Relaxed structures from a DFT study of an O vacancy near the interface of SiO2 on the polar faces of GaN

They can include metastable forms and reference structures, such as a clean host or a free molecule. Learned potentials proposed many of the starting structures, and made any amorphous part.

A periodic cell (Ga158H12N150O145Si66, charge +2), relaxed in HSE06:
531
Lattice="11.0371 11.4701 0 -11.9201 11.4701 0 0.483 -0.349 25.1699" pbc="T T T"
N -9.179 8.863 0.44
N -3.015 7.208 0.517
N 2.361 8.822 0.544
N -3.471 18.704 0.509
N -6.884 11.128 0.606
N -2.079 4.207 0.716
N 3.241 5.738 0.74
N 0.144 6.498 0.741
N -6.071 8.026 0.685
N 5.413 8.025 0.734
N 4.605 11.137 0.664
N -2.526 15.656 0.678
N -5.661 16.361 0.748
N 2.782 17.212 0.723
N -0.322 17.953 0.722
N -0.738 9.565 0.807
N -3.751 10.358 0.848
N 1.485 11.891 0.785
N 0.585 14.928 0.827
N 5.813 16.367 0.753
N -1.213 21.048 0.833
N -1.166 1.209 0.915
N 1.021 3.482 0.865
N 7.719 10.377 0.866
N -10.033 11.942 0.86
N -1.575 12.649 0.872
N -4.707 13.4 0.888
N 6.766 13.418 0.915
N -7.796 14.195 0.969
N 3.676 14.194 0.986
Ga -7.407 9.363 1.224
Ga -3.457 5.444 1.287
Ga 1.898 7.061 1.34
Ga -1.216 7.744 1.268
Ga -4.281 8.554 1.329
Ga 4.095 9.369 1.309
Ga -10.451 10.1 1.33
Ga 1.06 10.064 1.328
Ga -3.89 16.909 1.259
Ga 1.44 18.544 1.27
Ga -1.659 19.217 1.26
Ga -0.341 4.754 1.386
Ga 5.018 6.201 1.408
Ga 7.212 8.569 1.359
Ga -5.158 11.591 1.389
Ga 6.333 11.615 1.432
Ga -8.201 12.36 1.364
Ga 3.284 12.362 1.401
Ga -2.918 13.899 1.416
Ga 2.329 15.474 1.446
Ga -0.786 16.204 1.358
Ga 4.557 17.688 1.376
Ga 0.564 1.717 1.513
Ga -2.492 2.456 1.456
Ga 2.777 3.989 1.453
Ga -2.007 10.885 1.482
Ga 9.461 10.908 1.506
Ga 0.16 13.149 1.46
Ga -6.024 14.659 1.527
Ga 5.443 14.674 1.533
N -1.22 7.783 3.248
N -7.384 9.328 3.219
N -3.851 16.971 3.247
N 1.46 18.528 3.246
N -1.665 19.253 3.243
N -0.323 4.734 3.335
N -3.413 5.505 3.266
N -6.488 6.267 3.312
N 4.997 6.262 3.334
N 1.909 7.046 3.293
N -4.284 8.544 3.277
N 7.198 8.546 3.298
N 4.109 9.329 3.273
N -10.454 10.079 3.285
N 1.032 10.073 3.284
N -5.162 11.598 3.343
N -8.237 12.368 3.337
N -0.766 16.194 3.311
N 0.587 1.688 3.428
N -2.519 2.452 3.401
N 2.778 3.983 3.379
N -2.05 10.85 3.402
N 9.424 10.857 3.425
N 6.32 11.606 3.375
N 3.239 12.366 3.355
N 0.158 13.145 3.385
N -2.953 13.907 3.367
N -6.039 14.666 3.437
N 5.433 14.674 3.443
N 2.329 15.458 3.372
Ga 0.122 6.529 3.928
Ga -2.969 7.271 3.942
Ga -6.061 8.061 3.924
Ga -9.126 8.826 3.932
Ga 2.778 17.255 3.945
Ga -0.316 17.998 3.898
Ga -3.403 18.733 3.943
Ga -1.184 1.181 4.037
Ga 1.008 3.481 4.01
Ga -2.096 4.253 3.978
Ga -5.159 5.011 3.986
Ga 3.229 5.768 3.976
Ga 5.429 8.052 3.955
Ga 2.356 8.822 3.957
Ga -0.731 9.548 3.951
Ga -3.835 10.323 3.967
Ga 7.647 10.326 3.99
Ga -6.929 11.087 3.963
Ga 4.557 11.094 3.992
Ga 1.471 11.85 3.977
Ga -10.005 11.855 3.972
Ga -1.617 12.643 4.01
Ga -4.714 13.375 4.007
Ga 6.759 13.39 4.026
Ga -7.823 14.153 4.009
Ga 3.65 14.165 4.008
Ga 0.563 14.942 3.988
Ga -2.538 15.709 3.955
Ga -5.589 16.468 3.989
Ga -1.173 21.019 3.952
N 1.005 3.468 5.937
N -2.1 4.253 5.923
N -5.167 5.011 5.929
N 3.238 5.764 5.911
N 0.131 6.527 5.89
N -2.968 7.283 5.901
N 5.435 8.05 5.914
N -6.047 8.058 5.892
N -9.123 8.834 5.891
N 2.358 8.831 5.908
N -0.727 9.561 5.9
N -3.834 10.328 5.921
N 7.643 10.325 5.938
N -6.926 11.094 5.923
N 4.555 11.095 5.942
N -10.02 11.856 5.921
N 1.457 11.856 5.924
N -4.732 13.388 5.942
N 0.56 14.933 5.921
N -2.545 15.711 5.906
N -5.605 16.472 5.931
N 2.794 17.245 5.887
N -0.31 17.997 5.867
N -3.408 18.745 5.902
N -1.168 21.031 5.901
N -1.186 1.17 5.978
N -1.623 12.636 5.958
N 6.741 13.394 5.955
N -7.832 14.167 5.955
N 3.646 14.17 5.95
Ga -0.324 4.735 6.542
Ga 1.912 7.037 6.514
Ga -1.205 7.795 6.542
Ga -2.059 10.826 6.547
Ga -2.969 13.919 6.542
Ga 8.507 13.93 6.547
Ga 2.319 15.475 6.535
Ga -0.772 16.21 6.514
Ga 1.468 18.515 6.499
Ga -1.643 19.264 6.533
Ga 0.602 1.676 6.573
Ga 2.759 3.993 6.566
Ga -3.419 5.517 6.597
Ga -6.488 6.281 6.567
Ga 4.995 6.269 6.583
Ga 7.2 8.547 6.578
Ga -4.285 8.553 6.568
Ga -7.361 9.315 6.571
Ga 4.121 9.313 6.583
Ga 1.018 10.081 6.573
Ga 9.424 10.825 6.551
Ga -5.156 11.602 6.565
Ga 6.327 11.606 6.576
Ga -8.263 12.366 6.555
Ga 3.218 12.372 6.551
Ga 0.154 13.146 6.567
Ga -6.05 14.685 6.559
Ga 5.426 14.697 6.558
Ga -3.857 16.976 6.595
Ga 0.58 21.555 6.573
N 1.932 7.041 8.439
N 1.488 18.52 8.427
N 0.612 1.67 8.528
N 2.724 4.009 8.503
N -0.333 4.716 8.482
N -6.481 6.279 8.528
N 4.996 6.268 8.541
N -1.212 7.797 8.491
N -4.276 8.559 8.532
N 7.206 8.555 8.539
N -7.347 9.315 8.545
N 1.02 10.09 8.542
N -2.041 10.817 8.498
N 9.44 10.815 8.497
N -5.15 11.609 8.519
N 6.333 11.611 8.527
N -8.275 12.373 8.503
N 3.215 12.377 8.498
N 0.169 13.146 8.534
N -2.986 13.913 8.476
N 8.487 13.929 8.472
N -6.066 14.694 8.506
N 5.413 14.705 8.502
N 2.296 15.494 8.47
N -0.784 16.199 8.457
N -1.656 19.272 8.485
N 0.578 21.563 8.548
N -3.44 5.513 8.559
N 4.135 9.315 8.553
N -3.88 16.971 8.56
Ga 0.161 6.52 9.005
Ga -1.649 12.635 9.042
Ga 9.832 12.646 9.016
Ga 3.618 14.207 9.045
Ga -0.281 18.001 8.993
Ga -2.101 4.225 9.135
Ga 2.338 8.792 9.132
Ga -6.929 11.135 9.113
Ga 4.558 11.135 9.115
Ga -4.751 13.412 9.137
Ga 6.731 13.422 9.128
Ga -7.864 14.196 9.061
Ga 0.553 14.968 9.125
Ga -2.542 15.682 9.134
Ga 1.896 20.27 9.138
Ga 0.982 3.461 9.19
Ga 3.22 5.769 9.18
Ga -2.965 7.288 9.199
Ga -6.011 8.03 9.204
Ga 5.47 8.021 9.203
Ga -0.731 9.543 9.2
Ga -3.804 10.341 9.17
Ga 7.682 10.341 9.165
Ga -10.009 11.864 9.224
Ga 1.486 11.857 9.187
Ga -5.651 16.45 9.242
Ga 5.828 16.463 9.237
Ga 2.783 17.255 9.162
Ga -3.401 18.749 9.194
Ga -1.169 21.017 9.2
N 0.223 6.518 10.872
N -1.645 12.644 10.947
N 9.794 12.66 10.893
N -7.929 14.228 10.944
N 3.553 14.237 10.928
N -0.224 18.005 10.861
N -2.121 4.211 11.076
N 3.23 5.767 11.104
N 2.375 8.806 11.077
N -3.743 10.369 11.112
N 7.744 10.369 11.112
N -6.95 11.157 11.086
N 4.539 11.154 11.095
N -4.788 13.418 11.087
N 6.686 13.429 11.077
N 0.489 14.965 11.135
N -2.557 15.655 11.078
N 2.795 17.253 11.085
N 1.934 20.277 11.089
N 0.9 3.433 11.213
N -2.97 7.276 11.178
N -5.995 8.055 11.227
N 5.487 8.052 11.22
N -0.687 9.478 11.21
N -3.408 18.733 11.172
N -1.134 20.961 11.234
N -9.993 11.874 11.287
N 1.504 11.884 11.264
N -5.704 16.423 11.257
N 5.775 16.435 11.255
Ga 4.131 9.344 11.445
Ga -7.346 9.351 11.46
Ga 0.081 13.135 11.484
Ga -0.375 4.847 11.611
Ga -0.818 16.33 11.587
Ga 0.439 1.578 11.69
Ga -1.129 7.602 11.654
Ga -1.952 10.873 11.723
Ga 9.54 10.912 11.669
Ga -5.128 11.621 11.703
Ga 6.361 11.63 11.686
Ga -8.176 12.516 11.723
Ga 3.321 12.526 11.716
Ga -2.991 13.864 11.7
Ga 8.483 13.889 11.662
Ga -6.199 14.583 11.719
Ga 5.284 14.598 11.699
Ga -1.574 19.08 11.655
Ga 2.721 3.997 11.786
Ga -3.459 5.457 11.77
Ga 1.896 7.005 11.773
Ga 2.298 15.494 11.759
Ga -3.899 16.911 11.763
Ga 1.455 18.478 11.77
Ga -4.212 8.626 11.889
Ga 7.274 8.617 11.868
Ga 1.075 10.035 11.875
Ga 0.645 21.501 11.914
Ga 4.914 6.272 11.956
Ga 4.47 17.749 11.962
O -0.857 6.058 13.068
O -1.294 17.49 13.058
O 10.503 11.794 13.182
O -7.067 13.522 13.21
O 4.408 13.51 13.188
H 2.736 3.924 13.317
H 1.686 6.947 13.289
O -1.215 11.472 13.323
H 2.265 15.389 13.287
H 1.235 18.382 13.281
O -5.39 11.221 13.418
O 6.193 11.303 13.428
O -3.056 13.366 13.439
O 8.492 13.462 13.424
O -3.304 5.315 13.564
O 1.453 9.743 13.618
O -3.749 16.765 13.556
O -4.095 8.935 13.69
O 7.416 8.944 13.66
O 0.95 21.173 13.664
O 4.768 6.436 13.786
O 4.288 17.83 13.793
Si -1.885 5.586 14.245
Si 9.373 12.398 14.243
Si -2.325 17.02 14.233
Si -2.24 12.276 14.303
Si -4.537 10.313 14.427
Si 7.078 10.357 14.373
O 8.482 11.13 14.746
Si -7 13.874 14.814
Si 4.474 13.886 14.783
Si 2.347 9.482 14.898
O 3.517 10.614 14.919
O -3.226 11.15 14.949
O -5.908 15.091 14.9
O 5.578 15.087 14.862
O -1.816 15.673 14.946
O 2.668 19.53 14.945
O -1.341 4.259 14.965
O 3.091 8.061 14.995
Si -9.181 9.459 14.953
O -8.071 10.65 14.995
Si 3.9 6.666 15.121
Si 3.41 18.107 15.118
O 2.802 5.468 15.29
O -1.903 6.812 15.311
O 3.032 14.363 15.331
O 2.287 16.92 15.299
O -2.318 18.25 15.286
O -8.435 14.369 15.378
O -0.914 1.681 15.463
O -1.412 13.078 15.457
O 0.49 14.877 15.645
O 0.962 3.493 15.708
O -5.552 10.134 15.693
O 6.088 10.22 15.672
O -6.537 12.63 15.724
O 4.945 12.652 15.711
Si -0.607 3.201 15.93
Si 2.468 4.025 15.931
Si 4.73 11.06 15.893
Si -1.083 14.602 15.894
Si 1.978 15.454 15.897
O -4.181 5.816 16.039
Si -6.851 11.056 15.982
O -4.596 17.293 16.046
O 1.438 9.629 16.235
Si -5.186 15.768 16.177
Si 6.289 15.751 16.156
O 1.006 20.982 16.311
Si -3.039 6.916 16.438
Si -3.43 18.384 16.433
O -6.801 6.694 16.56
O 4.743 6.762 16.553
O 8.146 8.488 16.65
O -3.4 8.492 16.657
O 7.433 14.748 16.688
O -4.054 14.755 16.711
O -1.137 9.921 16.763
O -1.485 21.336 16.878
Si 0.323 9.558 17.338
O 5.138 15.839 17.3
O -6.327 15.896 17.332
Si -2.607 9.666 17.431
O 4.222 10.778 17.423
O -1.16 3.352 17.467
O 2.576 4.207 17.517
Si 8.958 9.622 17.488
O -7.308 10.832 17.516
O -1.595 14.76 17.452
O 2.071 15.546 17.493
Si -0.014 21.051 17.524
O 8.031 10.939 17.674
O -3.532 10.954 17.698
Si 5.254 5.922 17.861
O -2.463 6.47 17.885
Si 4.74 17.314 17.859
O -2.836 17.921 17.864
Si -2.688 3.187 18.026
Si -3.126 14.666 18.035
O 0.342 8.141 18.131
O 0.012 19.64 18.34
O 0.76 10.791 18.425
O -10.623 10.796 18.526
O -4.979 6.364 18.697
O 6.576 6.418 18.703
O -3.368 13.279 18.82
O 8.114 13.27 18.802
Si 2.722 4.907 18.933
O -2.141 9.247 18.948
Si 4.423 11.382 18.884
Si 2.186 16.282 18.902
O 3.557 17.139 18.949
O 4.05 5.853 18.954
O 9.289 9.177 19.014
Si -7.125 11.323 19.04
Si -4.009 11.814 18.994
Si 7.545 11.78 18.976
O -3.174 4.329 19.079
Si -3.445 5.924 19.054
O 5.938 11.777 19.134
O 3.497 12.686 19.114
O -3.572 15.818 19.09
Si -3.804 17.427 19.063
O 1.484 5.933 19.239
O -5.581 11.782 19.207
O 0.946 17.261 19.209
O -8 12.668 19.282
Si 0.791 7.351 19.471
Si 0.499 18.768 19.614
Si 0.446 11.5 19.777
O 3.89 10.182 19.944
O 2.215 15.015 19.925
O 2.808 3.685 19.962
O -7.528 10.081 20.023
O 1.912 8.432 20.055
Si -10.791 11.326 20.054
O 1.793 19.5 20.244
O 1.578 1.397 20.287
Si -2.178 10.057 20.337
O -3.349 11.132 20.328
O 8.081 11.067 20.329
Si -8.876 13.589 20.294
Si 2.743 13.553 20.252
Si 9.37 10.094 20.352
O 1.35 12.584 20.433
O -2.993 6.577 20.456
O 10.623 11.101 20.455
O -3.348 18.078 20.458
O -0.387 7.182 20.556
O -0.792 10.979 20.558
O -0.725 18.602 20.681
Si 3.148 9.075 20.763
Si -8.672 9.375 20.944
O -9.883 10.441 21.047
Si -1.836 7.331 21.279
Si -2.194 18.835 21.306
O -2.152 8.918 21.438
O 3.662 13.668 21.54
O -2.494 20.42 21.473
O -8.044 13.678 21.673
O 3.384 8.616 22.203
O -6.547 11.569 22.339
O 4.861 11.512 22.409
O -8.27 8.947 22.463
O -1.853 6.764 22.8
Si -7.144 12.974 22.799
Si 4.44 13.005 22.801
O -2.324 18.251 22.833
O -5.782 8.966 23.404
O 5.021 4.774 23.464
O 1.347 7.636 23.528
O 5.589 9.003 23.491
O 5.68 13.752 23.512
O 4.476 15.93 23.522
O -0.873 16.107 23.51
O 0.682 19.116 23.521
O -1.673 2.286 23.616
O -0.403 4.661 23.558
O 2.361 5.015 23.575
O 0.72 12.246 23.561
O -1.992 13.697 23.577
O -6.004 13.824 23.572
O -3.554 15.822 23.612
O 1.89 16.498 23.571
O -3.081 4.495 23.673
O -4.535 6.551 23.655
O 6.932 6.62 23.675
O 2.367 10.127 23.74
O 1.111 1.192 23.75
Si 2.675 8.489 23.819
O -3.201 8.604 23.849
O 8.241 8.683 23.833
O -1.594 10.601 23.802
Ga -5.896 10.71 23.779
O 9.886 10.681 23.838
O -4.141 11.206 23.809
O 7.327 11.25 23.833
O 3.825 18.379 23.802
Si 1.838 20.176 23.793
O 4.114 7.078 23.912
O -9.857 10.199 23.89
Ga 5.584 10.755 23.874
O -8.241 12.489 23.948
O 3.231 12.713 23.903
Ga 0.333 17.371 23.934
Ga 0.82 5.916 23.97
Si -2.974 7.013 23.954
Si -2.102 15.23 24.023
Ga -5.317 15.522 23.97
Ga 6.183 15.524 23.974
Si -3.426 18.578 23.959
Ga -0.635 0.921 24.114
Si -1.658 3.816 24.068
Si 3.769 5.43 24.138
Si -5.758 7.569 24.089
Ga -1.012 12.291 24.084
Si 3.336 16.851 24.101
Si 5.714 7.605 24.163
Si 2.041 11.648 24.199
Si -3.055 10.141 24.252
Si 8.43 10.204 24.274
Si -9.626 11.745 24.276
H 1.511 3.073 25.014
H -0.324 9.321 24.962
H -4.257 13.011 25.036
H 1.108 14.58 24.976
H -0.779 20.823 24.989
H 7.224 13.029 25.061
H -7.221 13.856 25.125
H 4.198 13.854 25.142
